Relaxed structures: Pm-3m Ni3Si(100) on P-31m CdAs2O6(10-10)

2 cells of Ni3Si(100) on 1 of CdAs2O6(10-10), with [01-1] along [1-210]; the film is strained by −0.3% and −0.9% in the plane and +0.6% along its normal. The learned potential PET-MAD placed the film on the substrate, for up to three pairs of terminations. DFT then relaxed up to 6 Å on each side of the interface, with the rest of the substrate held and the rest of the film rigid, and the same atoms of each slab alone.

The interface (10 As, 5 Cd, 24 Ni, 30 O and 8 Si atoms), relaxed in r2SCAN+rVV10:
77
Lattice="4.8442 0 0 0 4.8772 0 0 0 48" pbc="T T F"
O 3.599 1.444 6.995
O 1.259 3.412 6.977
As 2.425 2.431 7.596
Cd 4.842 0 8.598
O 1.72 1.437 8.923
O 3.122 3.436 8.921
As 2.422 2.437 10.331
O 3.927 1.403 10.443
O 0.917 3.471 10.442
O 1.514 1.42 11.529
O 3.331 3.456 11.527
As 0 2.437 11.666
Cd 2.422 0 13.069
O 4.242 1.415 13.069
O 0.602 3.462 13.069
As 0 2.439 14.467
O 1.512 1.415 14.645
O 3.332 3.462 14.645
O 3.934 1.415 15.688
O 0.91 3.462 15.688
As 2.422 2.439 15.866
Cd 0 0 17.264
O 1.82 1.415 17.264
O 3.025 3.462 17.264
As 2.422 2.439 18.663
O 3.934 1.415 18.84
O 0.91 3.462 18.84
O 1.512 1.415 19.883
O 3.332 3.462 19.883
As 0 2.439 20.061
Cd 2.422 0 21.459
O 4.242 1.415 21.459
O 0.602 3.462 21.459
As 0.001 2.43 22.854
O 1.522 1.424 23.013
O 3.338 3.466 23.045
O 3.946 1.407 24.065
O 0.911 3.441 24.09
As 2.432 2.425 24.253
O 1.835 1.336 25.604
Cd 0.016 4.784 25.638
O 2.979 3.426 25.687
As 2.605 2.162 27.043
O 4.181 1.49 27.068
O 0.633 4.334 27.923
Ni 1.861 0.694 28.863
Ni 4.319 0.699 28.888
Ni 1.82 3.18 28.852
Ni 4.276 3.182 28.973
Si 0.639 1.931 30.598
Ni 3.038 1.931 30.583
Si 3.088 4.385 30.59
Ni 0.679 4.397 30.677
Ni 4.277 0.724 32.34
Ni 1.859 3.157 32.344
Ni 4.272 3.15 32.335
Ni 1.867 0.728 32.36
Si 0.645 1.941 34.084
Ni 3.067 1.941 34.084
Ni 0.645 4.38 34.084
Si 3.067 4.38 34.084
Ni 1.857 0.722 35.824
Ni 4.279 0.722 35.824
Ni 1.857 3.16 35.824
Ni 4.279 3.16 35.824
Si 0.649 1.942 37.541
Si 3.071 4.38 37.541
Ni 3.068 1.942 37.554
Ni 0.645 4.38 37.554
Ni 1.857 0.722 39.294
Ni 4.279 0.723 39.293
Ni 1.857 3.162 39.293
Ni 4.279 3.16 39.294
Si 0.649 1.941 40.919
Si 3.071 4.38 40.919
Ni 3.07 1.942 41.055
Ni 0.648 4.381 41.055

The slab of P-31m CdAs2O6(10-10) alone (10 As, 5 Cd and 30 O atoms), relaxed in r2SCAN+rVV10:
45
Lattice="4.8442 0 0 0 4.8772 0 0 0 34.56" pbc="T T F"
O 3.599 1.444 6.805
O 1.259 3.412 6.787
As 2.425 2.431 7.407
Cd 4.842 0 8.408
O 1.72 1.437 8.733
O 3.122 3.436 8.731
As 2.422 2.437 10.14
O 3.927 1.403 10.253
O 0.917 3.471 10.252
O 1.514 1.42 11.339
O 3.331 3.456 11.337
As 0 2.437 11.476
Cd 2.422 0 12.879
O 4.242 1.415 12.879
O 0.602 3.462 12.879
As 0 2.439 14.277
O 1.512 1.415 14.455
O 3.332 3.462 14.455
O 3.934 1.415 15.498
O 0.91 3.462 15.498
As 2.422 2.439 15.676
Cd 0 0 17.074
O 1.82 1.415 17.074
O 3.025 3.462 17.074
As 2.422 2.439 18.473
O 3.934 1.415 18.65
O 0.91 3.462 18.65
O 1.512 1.415 19.693
O 3.332 3.462 19.693
As 0 2.439 19.871
Cd 2.422 0 21.269
O 4.242 1.415 21.269
O 0.602 3.462 21.269
As 0.002 2.445 22.666
O 3.333 3.459 22.81
O 1.511 1.426 22.852
O 0.916 3.51 23.842
O 3.927 1.445 23.929
As 2.418 2.482 24.048
O 3.054 3.559 25.403
Cd 0.051 0.013 25.504
O 1.719 1.558 25.471
As 2.232 2.714 26.8
O 0.965 3.715 27.147
O 3.259 1.909 27.742

The strained slab of Pm-3m Ni3Si(100) alone (24 Ni and 8 Si atoms), relaxed in r2SCAN+rVV10:
32
Lattice="4.8442 0 0 0 4.8772 0 0 0 25.6" pbc="T T F"
Ni 2.155 0.379 6.696
Ni 4.577 1.007 6.697
Ni 1.531 2.816 6.695
Ni 3.953 3.446 6.696
Ni 3.055 1.913 8.375
Ni 0.634 4.35 8.375
Si 0.634 1.911 8.528
Si 3.057 4.352 8.528
Ni 1.839 0.699 10.171
Ni 4.261 0.687 10.171
Ni 1.852 3.138 10.171
Ni 4.274 3.125 10.171
Si 0.635 1.912 11.917
Ni 3.057 1.912 11.917
Ni 0.635 4.351 11.917
Si 3.057 4.351 11.917
Ni 1.846 0.693 13.657
Ni 4.268 0.693 13.657
Ni 1.846 3.131 13.657
Ni 4.268 3.131 13.657
Si 0.638 1.913 15.374
Ni 3.057 1.913 15.387
Ni 0.635 4.351 15.387
Si 3.06 4.351 15.374
Ni 1.847 0.693 17.127
Ni 4.269 0.694 17.126
Ni 1.846 3.133 17.126
Ni 4.269 3.131 17.127
Si 0.638 1.912 18.752
Si 3.06 4.351 18.752
Ni 3.06 1.913 18.888
Ni 0.637 4.352 18.888

The interface (10 As, 5 Cd, 24 Ni, 30 O and 8 Si atoms), relaxed in r2SCAN+rVV10:
77
Lattice="4.8442 0 0 0 4.8772 0 0 0 48" pbc="T T F"
O 3.599 1.444 6.971
O 1.259 3.412 6.953
As 2.425 2.431 7.572
Cd 4.842 0 8.574
O 1.72 1.437 8.899
O 3.122 3.436 8.897
As 2.422 2.437 10.306
O 3.927 1.403 10.419
O 0.917 3.471 10.418
O 1.514 1.42 11.505
O 3.331 3.456 11.503
As 0 2.437 11.643
Cd 2.422 0 13.045
O 4.242 1.415 13.045
O 0.602 3.462 13.045
As 0 2.439 14.443
O 1.512 1.415 14.621
O 3.332 3.462 14.621
O 3.934 1.415 15.664
O 0.91 3.462 15.664
As 2.422 2.439 15.842
Cd 0 0 17.24
O 1.82 1.415 17.24
O 3.025 3.462 17.24
As 2.422 2.439 18.639
O 3.934 1.415 18.816
O 0.91 3.462 18.816
O 1.512 1.415 19.859
O 3.332 3.462 19.859
As 0 2.439 20.037
Cd 2.422 0 21.435
O 4.242 1.415 21.435
O 0.602 3.462 21.435
As 4.836 2.445 22.828
O 1.503 1.411 23.034
O 3.314 3.455 22.97
O 0.884 3.468 24.048
O 3.936 1.45 24.075
As 2.414 2.464 24.212
O 2.957 3.598 25.539
Cd 0.027 0.039 25.652
O 1.902 1.458 25.683
As 2.374 2.657 26.987
O 0.71 3.259 27.218
O 4.298 0.655 27.668
Si 3.313 0.481 28.991
Ni 1.01 0.754 29.008
Si 0.593 3.106 29.009
Ni 2.993 2.918 29.067
Ni 4.374 1.782 30.726
Ni 4.368 4.231 30.663
Ni 1.935 4.232 30.761
Ni 1.952 1.788 30.887
Ni 0.682 0.534 32.495
Si 3.142 0.571 32.494
Si 0.759 3.004 32.503
Ni 3.209 3.042 32.503
Ni 1.946 1.788 34.238
Ni 4.368 1.788 34.238
Ni 1.946 4.227 34.238
Ni 4.368 4.227 34.238
Ni 0.735 0.569 35.978
Si 3.157 0.569 35.978
Si 0.735 3.007 35.978
Ni 3.157 3.007 35.978
Ni 1.945 1.789 37.703
Ni 4.367 1.789 37.703
Ni 1.944 4.228 37.703
Ni 4.367 4.227 37.703
Ni 0.734 0.57 39.424
Ni 3.156 3.009 39.424
Si 3.158 0.571 39.465
Si 0.736 3.009 39.465
Ni 1.947 1.789 41.08
Ni 4.367 1.79 41.081
Ni 1.945 4.229 41.081
Ni 4.369 4.228 41.08

The strained slab of Pm-3m Ni3Si(100) alone (24 Ni and 8 Si atoms), relaxed in r2SCAN+rVV10:
32
Lattice="4.8442 0 0 0 4.8772 0 0 0 25.6" pbc="T T F"
Ni 0.736 0.553 6.708
Ni 3.158 2.992 6.708
Si 3.158 0.554 6.908
Si 0.736 2.992 6.908
Ni 1.947 1.773 8.503
Ni 4.369 1.773 8.503
Ni 1.947 4.211 8.503
Ni 4.369 4.211 8.503
Ni 0.736 0.553 10.239
Ni 3.158 2.992 10.239
Si 3.158 0.553 10.3
Si 0.736 2.992 10.3
Ni 1.946 1.773 11.995
Ni 4.369 1.773 11.995
Ni 1.946 4.211 11.995
Ni 4.369 4.211 11.995
Ni 0.735 0.553 13.735
Si 3.157 0.553 13.735
Si 0.735 2.992 13.735
Ni 3.157 2.992 13.735
Ni 1.945 1.773 15.46
Ni 4.367 1.774 15.46
Ni 1.945 4.212 15.46
Ni 4.367 4.212 15.46
Ni 0.734 0.554 17.18
Si 3.159 0.555 17.222
Si 0.737 2.994 17.222
Ni 3.156 2.993 17.18
Ni 1.947 1.774 18.837
Ni 4.368 1.775 18.837
Ni 1.946 4.213 18.837
Ni 4.369 4.212 18.837
